Relaxed point defects in Sr2SiO4 (Pnma)

Each is one defect in a periodic cell, named by the atoms that it adds and removes. Nearby atoms may have rearranged, and its site needn't be the most stable one. Unless it was free, the lattice is the bulk crystal's, which may come from another functional.

One interstitial Sr atom (O64Si16Sr33, charge +2), relaxed in r2SCAN:
113
Lattice="0 -7.243 -10.5053 0 7.243 -10.5053 11.7967 -7.243 0" pbc="T T T"
Sr 0.014 0.024 -20.934
Sr 2.712 -2.112 -18.762
Sr 9.279 -5.422 -18.366
Sr 6.055 -3.58 -18.34
O 0.488 -2.065 -17.567
O 10.144 -7.745 -17.267
O 7.138 -5.39 -16.999
O 3.966 -3.16 -16.835
O 6.194 -1.751 -16.693
O 3.828 -0.528 -16.746
Sr 1.445 -0.201 -16.558
Si 4.649 -1.835 -16.126
Sr 3.324 -5.447 -15.824
Sr 8.445 -1.791 -15.674
Si 7.121 -5.397 -15.373
Sr 10.335 -7.038 -14.942
O 7.952 -6.696 -14.751
O 5.576 -5.491 -14.806
O 7.793 -4.067 -14.664
O 4.628 -1.843 -14.5
O 10.56 -9.331 -14.398
O 1.612 0.504 -14.234
O 1.934 -4.115 -14.102
O 1.888 3.152 -14.072
O 11.277 -5.168 -13.93
Si 1.168 -5.44 -13.47
Si 1.054 1.862 -13.467
Sr 5.942 -7.29 -13.18
Sr 5.708 -3.657 -13.162
Sr 5.908 -0.064 -13.155
Sr 2.488 -1.814 -13.13
Si 10.553 -9.183 -12.768
Sr 9.053 -5.126 -12.745
Si 10.639 -1.715 -12.706
O 9.849 -7.735 -12.368
O 0.284 -1.87 -12.159
O 9.91 -0.393 -12.057
O 0.373 5.476 -12.075
O 9.792 -10.415 -12.022
O 9.855 -3.007 -12.044
O 1.112 -5.444 -11.838
O 6.814 -5.438 -11.758
O 1.12 1.773 -11.845
O 6.971 1.743 -11.75
O 6.298 -9.068 -11.565
O 4.03 -7.718 -11.467
O 3.921 -3.115 -11.458
O 6.234 -1.862 -11.539
O 3.98 -0.482 -11.542
O 3.981 4.131 -11.42
Si 4.805 -9.04 -10.866
Si 4.72 -1.796 -10.869
Sr 11.75 -7.261 -10.564
Sr 3.352 -5.422 -10.598
Sr 3.354 1.759 -10.584
Sr 11.784 -10.863 -10.496
Sr 11.781 -3.622 -10.499
Sr 8.416 -9.061 -10.394
Sr 8.414 -1.755 -10.408
Si 6.963 -5.438 -10.129
Si 7.047 1.803 -10.122
O 7.786 -4.124 -9.572
O 7.845 -11.364 -9.532
O 7.74 -6.76 -9.531
O 7.79 0.489 -9.451
O 5.533 1.865 -9.453
O 5.471 -5.412 -9.428
O 4.952 -9.039 -9.237
O 10.658 -9.04 -9.155
O 4.798 -1.736 -9.242
O 10.649 -1.773 -9.148
O 1.977 -4.068 -8.967
O 11.395 -5.472 -8.917
O 1.858 0.396 -8.937
O 1.912 3.01 -8.949
O 11.483 -12.611 -8.834
O 1.918 -6.749 -8.624
Si 1.128 1.718 -8.287
Si 1.214 -5.301 -8.225
Sr 2.532 -1.788 -7.956
Sr 9.206 -5.469 -7.853
Sr 5.871 -3.559 -7.932
Sr 5.835 -7.192 -7.813
Sr 5.864 0.069 -7.837
Si 10.602 -9.042 -7.522
Si 10.711 -1.858 -7.526
O 9.837 -10.367 -6.888
O 9.843 -7.723 -6.886
O 9.883 -3.152 -6.92
O 0.331 -1.805 -6.878
O 1.11 1.742 -6.657
O 1.205 -5.154 -6.595
O 6.989 -5.368 -6.5
O 3.98 -3.079 -6.29
O 6.248 -1.774 -6.26
O 3.967 -0.453 -6.219
Si 4.723 -1.776 -5.614
Sr 8.379 -2.137 -5.305
Sr 0.04 3.551 -5.28
Sr 11.731 -10.788 -5.208
Sr 11.782 -7.242 -5.242
Sr 3.392 -5.102 -5.184
Si 7.046 -5.46 -4.873
O 7.803 -6.784 -4.269
O 5.522 -5.462 -4.226
O 7.789 -4.157 -4.195
O 4.78 -1.866 -3.986
O 10.659 -8.981 -3.83
O 11.44 -5.431 -3.609
O 1.926 0.484 -3.603
Sr 5.898 -3.677 -2.555
Sr 2.561 -1.77 -2.636
Sr 9.236 -5.447 -2.53

One interstitial Si atom (O64Si17Sr32, charge +4), loosely relaxed in r2SCAN:
113
Lattice="0 -7.243 -10.5053 0 7.243 -10.5053 11.7967 -7.243 0" pbc="T T T"
Sr 2.717 -1.979 -18.619
Sr 9.332 -5.513 -18.383
Sr 6.086 -3.609 -18.263
O 0.491 -2.046 -17.614
O 10.165 -7.754 -17.276
O 7.343 -5.454 -16.928
O 4.028 -3.222 -16.756
O 6.173 -1.719 -16.66
O 3.728 -0.573 -16.675
Sr 0.778 -0.09 -16.344
Si 4.623 -1.839 -16.079
Sr 3.406 -5.48 -15.785
Sr 11.529 -3.654 -15.814
Sr 8.448 -1.702 -15.677
Si 7.37 -5.381 -15.329
O 5.874 -5.652 -14.762
O 8.489 -6.685 -14.729
O 7.989 -4.092 -14.563
O 10.534 -8.609 -14.481
O 4.665 -1.864 -14.451
O 11.088 -5.889 -14.372
Si 9.972 -7.052 -14.187
O 1.489 3.014 -14.163
O 1.94 -4.084 -14.134
O 1.758 0.394 -14.106
Si 1.164 -5.404 -13.496
Si 0.914 1.643 -13.531
Sr 5.72 -3.669 -13.165
Sr 5.915 -0.054 -13.174
Sr 5.749 -7.347 -13.077
Sr 2.555 -1.836 -13.128
Si 10.568 -8.99 -12.793
Si 10.714 -1.652 -12.737
O 9.844 -7.434 -12.548
Sr 8.968 -4.914 -12.386
O 9.66 -10.17 -12.268
O 0.24 -1.735 -12.191
O 9.967 -0.333 -12.111
O 0.43 5.522 -12.083
O 9.946 -2.928 -12.04
O 0.569 1.721 -11.969
O 1.066 -5.361 -11.868
O 6.721 -5.524 -11.765
O 6.989 1.738 -11.742
O 6.262 -9.113 -11.551
O 6.267 -1.881 -11.572
O 3.959 -3.128 -11.461
O 4.009 -0.487 -11.52
O 3.972 4.046 -11.481
O 3.959 -7.809 -11.421
Si 4.762 -1.809 -10.872
Si 4.761 -9.137 -10.848
Sr 3.336 -5.426 -10.597
Sr 11.768 -10.849 -10.505
Sr 3.446 1.763 -10.545
Sr 0.076 -7.195 -10.447
Sr 8.44 -1.684 -10.446
Sr 0.043 -0.02 -10.351
Sr 0.06 3.694 -10.448
Sr 8.296 -9.13 -10.289
Si 6.92 -5.497 -10.136
Si 7.06 1.786 -10.112
O 7.857 -4.199 -9.737
O 7.879 -11.397 -9.524
O 7.694 -6.819 -9.538
O 5.459 -5.4 -9.405
O 7.781 0.466 -9.435
O 5.557 1.868 -9.417
O 4.95 -9.137 -9.224
O 10.594 -9.034 -9.202
O 4.852 -1.749 -9.242
O 10.632 -1.747 -9.182
O 1.961 -4.02 -9.016
O 11.507 -12.589 -8.864
O 1.936 0.437 -8.903
O 2.001 3.06 -8.945
O 11.48 -5.418 -8.836
O 1.964 -6.698 -8.717
Si 1.248 -5.284 -8.263
Si 1.235 1.783 -8.252
Sr 9.211 -5.481 -7.878
Sr 5.895 -3.568 -7.921
Sr 2.558 -1.833 -7.924
Sr 5.753 -7.193 -7.792
Sr 5.859 0.056 -7.819
Si 10.554 -9.047 -7.559
Si 10.709 -1.854 -7.567
O 9.716 -10.335 -6.956
O 9.868 -7.699 -6.908
O 9.913 -3.165 -6.949
O 0.285 -1.887 -6.926
O 1.219 -5.149 -6.635
O 1.247 1.774 -6.621
O 7.021 -5.386 -6.549
O 4.004 -3.143 -6.269
O 6.253 -1.773 -6.226
O 3.957 -0.498 -6.193
Si 4.72 -1.824 -5.593
Sr 8.426 -2.075 -5.417
Sr 0.134 3.528 -5.391
Sr 0.061 -0.03 -5.286
Sr 3.338 -5.261 -5.221
Si 7.065 -5.432 -4.919
O 7.828 -6.737 -4.272
O 5.537 -5.446 -4.28
O 7.823 -4.115 -4.271
O 4.751 -1.898 -3.966
O 10.725 -8.988 -3.861
O 11.45 -5.384 -3.682
O 1.957 0.515 -3.574
Sr 2.529 -1.834 -2.686
Sr 9.239 -5.455 -2.592
Sr 5.95 -3.681 -2.602

One interstitial Si atom (O64Si17Sr32, charge +3, atomic moments summing to 0.5 μB), loosely relaxed in r2SCAN:
113
Lattice="0 -7.243 -10.5053 0 7.243 -10.5053 11.7967 -7.243 0" pbc="T T T"
O 7.856 -4.147 -20.006
Sr 2.68 -1.913 -18.576
Sr 9.306 -5.501 -18.361
Sr 6.029 -3.635 -18.27
O 0.449 -2.015 -17.604
O 10.009 -7.846 -17.497
O 7.302 -5.462 -16.896
O 4.006 -3.19 -16.74
O 6.207 -1.76 -16.677
O 3.836 -0.531 -16.73
Sr 0.47 -0.059 -16.307
Si 4.657 -1.818 -16.092
Sr 3.399 -5.477 -15.775
Sr 11.58 -3.651 -15.756
Sr 8.45 -1.733 -15.676
Si 7.3 -5.361 -15.291
O 5.78 -5.609 -14.751
O 7.879 -4.019 -14.567
O 10.627 -8.773 -14.505
O 8.329 -6.593 -14.539
O 4.676 -1.807 -14.463
Si 9.998 -7.003 -14.329
O 1.727 0.405 -14.194
O 11.106 -5.695 -14.055
O 1.946 -4.084 -14.106
O 1.581 3.035 -14.129
Si 1.166 -5.409 -13.488
Si 0.987 1.666 -13.484
Sr 5.658 -3.658 -13.173
Sr 5.926 -0.04 -13.151
Sr 5.868 -7.336 -13.083
Sr 2.535 -1.791 -13.146
Si 10.592 -8.996 -12.837
Si 10.707 -1.662 -12.747
O 9.84 -7.473 -12.649
Sr 8.954 -4.938 -12.474
O 9.717 -10.184 -12.225
O 0.252 -1.724 -12.162
O 9.966 -2.957 -12.06
O 9.943 -0.354 -12.116
O 0.433 5.542 -12.116
O 1.069 -5.397 -11.859
O 0.946 1.68 -11.873
O 6.705 -5.461 -11.755
O 6.995 1.77 -11.746
O 6.251 -1.878 -11.556
O 6.276 -9.131 -11.535
O 4.003 -7.786 -11.458
O 3.928 -3.11 -11.452
O 4.008 -0.473 -11.514
O 3.965 4.066 -11.488
Si 4.765 -9.123 -10.856
Si 4.744 -1.801 -10.862
Sr 3.342 -5.435 -10.604
Sr 3.396 1.773 -10.56
Sr 11.767 -10.85 -10.523
Sr 0.147 3.659 -10.532
Sr 0.043 -7.22 -10.438
Sr 8.445 -1.725 -10.445
Sr 0.065 -0.025 -10.361
Sr 8.339 -9.144 -10.312
Si 6.915 -5.471 -10.131
Si 7.056 1.791 -10.116
O 7.812 -4.169 -9.671
O 7.716 -6.803 -9.584
O 7.79 0.466 -9.464
O 5.454 -5.424 -9.389
O 5.548 1.843 -9.434
O 10.68 -1.896 -9.266
O 4.914 -9.13 -9.228
O 10.625 -9.05 -9.177
O 4.834 -1.754 -9.231
O 1.946 -4.03 -8.994
O 11.484 -12.606 -8.87
O 11.487 -5.406 -8.872
O 1.936 0.446 -8.864
O 2.01 3.082 -8.906
O 1.954 -6.699 -8.773
Si 1.227 -5.308 -8.269
Si 1.225 1.801 -8.24
Sr 9.228 -5.49 -7.903
Sr 5.881 -3.585 -7.901
Sr 2.559 -1.832 -7.911
Sr 5.819 -7.231 -7.811
Sr 5.886 0.038 -7.823
Si 10.685 -1.945 -7.649
Si 10.577 -9.062 -7.536
O 9.93 -3.248 -6.971
O 9.763 -10.357 -6.922
O 9.87 -7.712 -6.909
O 0.305 -1.876 -6.889
O 1.187 -5.197 -6.639
O 1.207 1.799 -6.609
O 7.033 -5.406 -6.545
O 4 -3.147 -6.237
O 6.265 -1.788 -6.228
O 3.974 -0.497 -6.204
Si 4.732 -1.822 -5.59
Sr 8.465 -2.074 -5.443
Sr 3.324 -5.353 -5.257
Sr 0.036 -0.002 -5.284
Sr 0.126 3.578 -5.342
Si 7.069 -5.439 -4.915
O 7.834 -6.742 -4.263
O 5.539 -5.456 -4.28
O 7.82 -4.114 -4.273
O 4.784 -1.858 -3.963
O 10.713 -8.977 -3.871
O 11.448 -5.378 -3.664
O 1.939 0.511 -3.592
Sr 2.557 -1.815 -2.704
Sr 9.239 -5.433 -2.58
Sr 5.92 -3.673 -2.621

O in place of one Sr atom (O65Si16Sr31, charge -2), loosely relaxed in r2SCAN:
112
Lattice="0 -7.243 -10.5053 0 7.243 -10.5053 11.7967 -7.243 0" pbc="T T T"
Sr 2.492 -1.752 -18.53
Sr 9.302 -5.512 -18.372
Sr 5.913 -3.602 -18.382
O 0.304 -1.829 -17.408
O 9.801 -7.79 -17.336
O 7.015 -5.415 -17.016
O 1.104 1.895 -17.002
O 3.979 -3.154 -16.782
O 6.211 -1.773 -16.794
O 3.908 -0.517 -16.69
Si 4.697 -1.833 -16.116
Sr 3.341 -5.426 -15.88
Sr 11.794 -7.236 -15.788
Sr 0.013 -3.614 -15.755
Sr 8.395 -1.802 -15.787
Sr 11.792 -3.597 -15.713
Si 7.067 -5.413 -15.385
O 7.838 -6.727 -14.752
O 5.536 -5.441 -14.749
O 7.799 -4.083 -14.747
O 4.804 -1.862 -14.484
O 10.718 -9.041 -14.361
O 1.956 -4.059 -14.282
O 11.43 -5.432 -14.124
O 1.898 0.47 -14.093
O 1.938 3.127 -14.094
Si 1.238 -5.351 -13.522
Si 1.162 1.812 -13.475
Sr 2.538 -1.849 -13.163
Sr 5.948 -7.249 -13.122
Sr 5.871 -3.653 -13.078
Sr 5.962 -0.043 -13.138
Sr 9.252 -5.429 -13.044
Si 10.384 -1.793 -12.876
Si 10.641 -9.068 -12.73
O 0.263 5.449 -12.589
O 9.565 -0.532 -12.324
O 9.841 -10.378 -12.13
O 9.883 -7.735 -12.109
O 9.831 -3.139 -12.132
O 0.356 -1.857 -12.067
O 1.306 -5.175 -11.936
O 7.033 -5.452 -11.764
O 1.092 1.832 -11.845
O 6.983 1.798 -11.764
O 6.333 -9.09 -11.516
O 4.112 -7.71 -11.495
O 3.971 -3.117 -11.47
O 6.256 -1.818 -11.488
O 3.993 -0.465 -11.507
O 0.948 5.891 -11.302
Si 4.809 -9.056 -10.862
Si 4.727 -1.793 -10.857
Sr 3.32 1.835 -10.572
Sr 11.734 -11.072 -10.484
Sr 3.247 -5.514 -10.521
Sr 0.012 0 -10.498
Sr 0.018 3.807 -10.5
Sr 8.485 -9.052 -10.39
Sr 8.477 -1.75 -10.415
Si 7.048 -5.434 -10.13
Si 7.042 1.814 -10.134
O 7.825 -11.36 -9.518
O 7.769 -6.765 -9.476
O 5.511 -5.402 -9.527
O 7.799 -4.112 -9.503
O 7.769 0.488 -9.487
O 5.516 1.834 -9.486
O 4.843 -9.05 -9.233
O 4.779 -1.764 -9.224
O 10.734 -9.064 -9.14
O 10.431 -2.077 -9.043
O 11.425 -5.396 -8.918
O 1.905 0.491 -8.873
O 1.932 3.131 -8.851
O 1.876 -4.047 -8.828
O 11.505 -12.755 -8.748
O 2.244 -6.619 -8.55
Si 1.139 1.819 -8.252
Si 1.218 -5.415 -8.144
Sr 5.749 -7.18 -7.871
Sr 5.881 -3.595 -7.909
Sr 2.532 -1.817 -7.941
Sr 5.901 0.015 -7.858
Sr 9.239 -5.389 -7.824
Si 10.649 -9.049 -7.512
Si 10.533 -1.892 -7.46
O 9.872 -10.372 -6.906
O 9.885 -7.713 -6.91
O 0.361 -1.788 -6.825
O 9.834 -3.186 -6.684
O 1.057 1.781 -6.62
O 6.959 -5.401 -6.527
O 6.274 -1.806 -6.257
O 3.992 -3.134 -6.233
O 3.989 -0.491 -6.241
Si 4.747 -1.811 -5.609
Sr 3.314 -5.441 -5.316
Sr 11.776 -7.242 -5.185
Sr 8.445 -1.824 -5.101
Si 7.041 -5.428 -4.898
O 7.823 -6.748 -4.308
O 5.521 -5.464 -4.237
O 7.781 -4.113 -4.235
O 10.491 -9.104 -3.989
O 4.83 -1.802 -3.979
O 11.471 -5.4 -3.593
O 1.97 0.549 -3.647
Sr 5.874 -3.649 -2.621
Sr 2.6 -1.708 -2.602
Sr 9.252 -5.44 -2.544
O 4.034 -3.127 -0.974

O in place of one Sr atom (O65Si16Sr31, charge -4), loosely relaxed in r2SCAN:
112
Lattice="0 -7.243 -10.5053 0 7.243 -10.5053 11.7967 -7.243 0" pbc="T T T"
Sr 2.38 -1.726 -18.804
Sr 9.34 -5.483 -18.376
Sr 5.791 -3.631 -18.393
O 0.268 -1.813 -17.437
O 9.786 -7.757 -17.304
O 7.004 -5.408 -17.046
O 6.051 -1.733 -16.895
O 1.042 2.046 -16.948
O 3.919 -3.202 -16.743
O 3.773 -0.522 -16.623
Si 4.585 -1.843 -16.128
Sr 8.234 -1.796 -16.029
Sr 3.294 -5.46 -15.888
Sr 0.048 0.025 -15.817
Sr 0.014 3.773 -15.468
Si 7.033 -5.414 -15.414
O 7.834 -6.713 -14.786
O 5.503 -5.471 -14.783
O 7.72 -4.074 -14.773
O 9.982 -2.041 -14.635
O 4.788 -1.871 -14.496
O 10.726 -9.048 -14.376
O 1.933 -3.996 -14.289
O 11.46 -5.464 -14.083
O 1.891 0.41 -14.088
O 2.012 3.048 -14.032
Si 1.244 -5.286 -13.507
Si 1.197 1.758 -13.439
Sr 2.516 -1.838 -13.153
Sr 5.937 -0.043 -13.173
Sr 5.95 -7.245 -13.142
Sr 9.249 -5.366 -13.087
Sr 5.84 -3.661 -13.117
Si 10.377 -1.841 -13.075
Si 10.626 -9.063 -12.743
O 9.639 -0.542 -12.424
O 9.822 -10.37 -12.136
O 9.855 -7.728 -12.136
O 9.965 -3.134 -12.137
O 0.33 -1.846 -12.058
O 1.301 -5.107 -11.916
O 7.061 -5.426 -11.783
O 1.128 1.776 -11.813
O 7.011 1.78 -11.785
O 6.429 -9.065 -11.56
O 4.244 -7.664 -11.461
O 3.968 -3.107 -11.475
O 6.253 -1.819 -11.513
O 4.002 -0.448 -11.514
Si 4.91 -9.048 -10.873
Si 4.727 -1.78 -10.867
Sr 11.709 -11.048 -10.458
Sr 11.772 -7.213 -10.5
Sr 3.234 -5.5 -10.513
Sr 8.531 -1.737 -10.539
Sr 3.293 1.917 -10.524
O 1.746 5.375 -10.522
Sr 0.071 3.88 -10.447
Sr 8.487 -9.035 -10.344
Si 7.058 1.806 -10.153
Si 7.056 -5.418 -10.148
O 5.511 -5.343 -9.573
O 7.815 -11.36 -9.525
O 7.742 -6.754 -9.475
O 7.827 -4.106 -9.524
O 7.812 0.49 -9.515
O 5.531 1.794 -9.512
O 4.956 -9.044 -9.248
O 4.781 -1.755 -9.236
O 10.794 -9.041 -9.131
O 10.37 -1.991 -9.05
O 11.433 -5.39 -8.867
O 1.832 0.377 -8.854
O 1.824 -3.939 -8.83
O 11.587 -12.809 -8.747
O 2.036 2.965 -8.628
O 2.439 -6.41 -8.357
Si 1.123 1.701 -8.161
Si 1.257 -5.307 -8.077
Sr 5.506 -7.114 -7.887
Sr 5.917 -3.568 -7.939
Sr 2.514 -1.797 -7.879
Sr 5.944 0.004 -7.881
Sr 9.229 -5.421 -7.813
Si 10.672 -9.048 -7.497
Si 10.496 -1.854 -7.466
O 9.858 -10.384 -6.993
O 9.877 -7.715 -6.937
O 9.802 -3.163 -6.709
O 0.345 -1.794 -6.741
O 6.913 -5.416 -6.563
O 0.978 1.592 -6.531
O 6.311 -1.805 -6.285
O 4.036 -0.487 -6.253
O 4.037 -3.135 -6.241
Si 4.787 -1.81 -5.615
Sr 3.284 -5.427 -5.327
Sr 0.033 3.595 -5.327
Sr 8.45 -1.814 -5.087
Sr 11.724 -7.383 -4.922
Si 7.018 -5.435 -4.935
O 7.788 -6.759 -4.352
O 5.506 -5.455 -4.261
O 7.788 -4.129 -4.291
O 4.911 -1.799 -3.996
O 11.475 -5.356 -3.569
O 2.014 0.625 -3.571
O 0.191 -1.731 -2.79
Sr 9.239 -5.456 -2.577
Sr 5.893 -3.639 -2.648
Sr 2.451 -1.683 -2.225
O 4.221 -3.165 -0.975

O in place of one Sr atom (O65Si16Sr31, charge -1, atomic moments summing to 0.8 μB), loosely relaxed in r2SCAN:
112
Lattice="0 -7.243 -10.5053 0 7.243 -10.5053 11.7967 -7.243 0" pbc="T T T"
Sr 2.517 -1.769 -18.462
Sr 9.297 -5.526 -18.361
Sr 5.919 -3.587 -18.39
O 0.318 -1.842 -17.385
O 9.825 -7.787 -17.313
O 7.021 -5.393 -17.008
O 1.15 1.861 -17.017
O 3.983 -3.146 -16.762
O 6.204 -1.746 -16.805
O 3.89 -0.508 -16.658
Si 4.704 -1.82 -16.101
Sr 3.357 -5.426 -15.86
Sr 11.756 -3.648 -15.786
Sr 8.386 -1.799 -15.816
Sr 0.025 0.005 -15.773
Sr 0.013 -3.634 -15.741
Si 7.081 -5.401 -15.377
O 7.863 -6.714 -14.752
O 5.551 -5.452 -14.74
O 7.804 -4.066 -14.726
O 4.82 -1.857 -14.473
O 10.743 -9.048 -14.364
O 1.949 -4.088 -14.225
O 11.411 -5.424 -14.14
O 1.86 3.213 -14.056
O 1.909 0.542 -14.037
Si 1.219 -5.4 -13.52
Si 1.119 1.864 -13.45
Sr 2.556 -1.817 -13.164
Sr 5.992 -7.259 -13.113
Sr 5.839 -3.666 -13.076
Sr 6.029 -0.076 -13.127
Sr 9.262 -5.444 -13.039
Si 10.305 -1.766 -12.914
Si 10.654 -9.077 -12.733
O 9.41 -0.572 -12.374
O 9.843 -10.384 -12.142
O 9.897 -7.741 -12.115
O 10.028 -3.126 -12.099
O 0.368 -1.875 -12.067
O 1.247 -5.31 -11.92
O 7.059 -5.446 -11.765
O 7.001 1.795 -11.761
O 1.025 1.891 -11.819
O 6.307 -9.104 -11.494
O 4.083 -7.717 -11.534
O 3.948 -3.111 -11.459
O 6.264 -1.857 -11.467
O 4.019 -0.462 -11.516
O 0.776 5.971 -11.411
Si 4.773 -9.056 -10.872
Si 4.729 -1.796 -10.851
Sr 3.326 1.814 -10.59
Sr 11.736 -11.087 -10.484
Sr 3.257 -5.491 -10.535
Sr 0.021 -0.027 -10.491
Sr 8.483 -9.057 -10.391
Sr 8.458 -1.757 -10.36
Sr 0.01 3.747 -10.363
Si 7.061 -5.433 -10.131
Si 7.043 1.815 -10.13
O 7.836 -11.367 -9.512
O 7.764 -6.769 -9.466
O 5.519 -5.379 -9.546
O 7.834 -4.119 -9.506
O 7.754 0.481 -9.477
O 5.511 1.854 -9.5
O 4.792 -9.05 -9.243
O 10.737 -9.082 -9.16
O 4.78 -1.757 -9.219
O 10.47 -2.023 -9.042
O 11.435 -5.413 -8.884
O 1.92 0.48 -8.872
O 1.889 -4.082 -8.837
O 1.939 3.124 -8.844
O 11.508 -12.782 -8.745
O 2.239 -6.668 -8.604
Si 1.232 -5.453 -8.16
Si 1.164 1.801 -8.238
Sr 2.541 -1.848 -7.953
Sr 5.7 -7.163 -7.887
Sr 5.89 -3.588 -7.91
Sr 9.216 -5.423 -7.791
Sr 5.871 0.044 -7.849
Si 10.649 -9.066 -7.536
Si 10.553 -1.881 -7.446
O 9.865 -10.381 -6.923
O 9.89 -7.731 -6.93
O 0.361 -1.81 -6.847
O 9.843 -3.189 -6.706
O 1.093 1.78 -6.609
O 6.929 -5.399 -6.533
O 6.28 -1.793 -6.266
O 4.004 -3.143 -6.215
O 3.976 -0.502 -6.225
Si 4.761 -1.814 -5.609
Sr 11.785 -7.236 -5.253
Sr 3.326 -5.43 -5.269
Sr 8.454 -1.815 -5.105
Si 7.036 -5.43 -4.905
O 7.848 -6.74 -4.339
O 5.531 -5.484 -4.211
O 7.775 -4.109 -4.249
O 10.524 -9.103 -3.996
O 4.855 -1.809 -3.976
O 1.962 0.513 -3.664
O 11.459 -5.449 -3.606
Sr 2.676 -1.714 -2.713
Sr 9.235 -5.411 -2.573
Sr 5.899 -3.662 -2.606
O 0.228 -1.405 -2.122
O 3.982 -3.115 -1.002

O in place of one Sr atom (O65Si16Sr31, charge -3, atomic moments summing to 0.8 μB), loosely relaxed in r2SCAN:
112
Lattice="0 -7.243 -10.5053 0 7.243 -10.5053 11.7967 -7.243 0" pbc="T T T"
Sr 2.495 -1.767 -18.58
Sr 9.301 -5.513 -18.384
Sr 5.9 -3.584 -18.391
O 0.298 -1.828 -17.408
O 9.814 -7.761 -17.321
O 7.016 -5.4 -17.047
O 1.076 1.913 -17.005
O 3.979 -3.149 -16.762
O 6.199 -1.754 -16.801
O 3.899 -0.5 -16.663
Si 4.692 -1.821 -16.11
Sr 3.299 -5.435 -15.906
Sr 8.384 -1.797 -15.785
Sr 0.024 -0.008 -15.783
Sr 11.755 -3.604 -15.707
Si 7.052 -5.401 -15.416
O 7.845 -6.709 -14.796
O 5.517 -5.445 -14.795
O 7.767 -4.074 -14.761
O 4.822 -1.856 -14.479
O 10.721 -9.064 -14.374
O 1.927 -4.045 -14.282
O 11.421 -5.458 -14.126
O 1.905 0.491 -14.092
O 1.909 3.147 -14.087
Si 1.218 -5.344 -13.525
Si 1.149 1.823 -13.471
Sr 5.951 -7.268 -13.181
Sr 2.534 -1.818 -13.182
Sr 5.841 -3.671 -13.087
Sr 6.042 -0.068 -13.141
Sr 9.241 -5.398 -13.048
Si 10.385 -1.803 -12.911
Si 10.635 -9.081 -12.741
O 9.342 -0.612 -12.489
O 0.111 5.625 -12.431
O 9.818 -3.172 -12.16
O 9.847 -10.394 -12.134
O 9.857 -7.749 -12.142
O 0.349 -1.844 -12.074
O 1.291 -5.2 -11.932
O 7.02 -5.456 -11.775
O 1.09 1.842 -11.843
O 6.971 1.811 -11.774
O 6.367 -9.09 -11.562
O 4.21 -7.651 -11.542
O 3.932 -3.102 -11.471
O 6.239 -1.849 -11.481
O 4.002 -0.45 -11.529
Si 4.842 -9.015 -10.88
Si 4.709 -1.784 -10.865
Sr 11.746 -11.052 -10.488
Sr 11.764 -7.209 -10.518
Sr 3.249 -5.528 -10.522
Sr 8.488 -1.78 -10.473
Sr 3.296 1.867 -10.547
Sr 0.079 3.938 -10.532
O 2.053 5.321 -10.485
Sr 8.473 -9.052 -10.39
Si 7.045 -5.43 -10.141
Si 7.035 1.816 -10.144
O 7.828 -11.366 -9.526
O 7.769 -6.756 -9.478
O 5.512 -5.376 -9.531
O 7.806 -4.11 -9.519
O 7.764 0.485 -9.509
O 5.513 1.838 -9.491
O 4.948 -9.011 -9.253
O 4.758 -1.748 -9.231
O 10.736 -9.061 -9.15
O 10.448 -1.97 -9.068
O 11.428 -5.345 -8.937
O 1.827 0.415 -8.885
O 11.514 -12.774 -8.769
O 1.855 -4.028 -8.842
O 2.041 3.013 -8.691
O 2.293 -6.57 -8.507
Si 1.117 1.757 -8.224
Si 1.219 -5.4 -8.145
Sr 5.721 -7.152 -7.862
Sr 5.893 -3.562 -7.927
Sr 2.506 -1.82 -7.948
Sr 5.889 0.024 -7.865
Sr 9.242 -5.398 -7.835
Si 10.639 -9.053 -7.521
Si 10.536 -1.854 -7.478
O 9.849 -10.381 -6.939
O 9.868 -7.719 -6.93
O 0.341 -1.803 -6.818
O 9.813 -3.159 -6.74
O 6.949 -5.355 -6.553
O 0.966 1.678 -6.593
O 3.99 -3.139 -6.258
O 3.969 -0.49 -6.267
O 6.256 -1.789 -6.238
Si 4.715 -1.808 -5.611
Sr 3.299 -5.423 -5.315
Sr 11.787 -3.639 -5.286
Sr 11.742 -7.299 -5.12
Sr 8.451 -1.81 -5.114
Si 7.035 -5.401 -4.924
O 7.839 -6.715 -4.367
O 5.523 -5.474 -4.253
O 7.775 -4.09 -4.255
O 10.441 -9.157 -4.048
O 4.761 -1.809 -3.984
O 11.448 -5.392 -3.587
O 1.955 0.563 -3.649
Sr 9.226 -5.463 -2.557
Sr 5.838 -3.645 -2.648
Sr 2.436 -1.673 -2.405
O 4.107 -3.123 -0.964
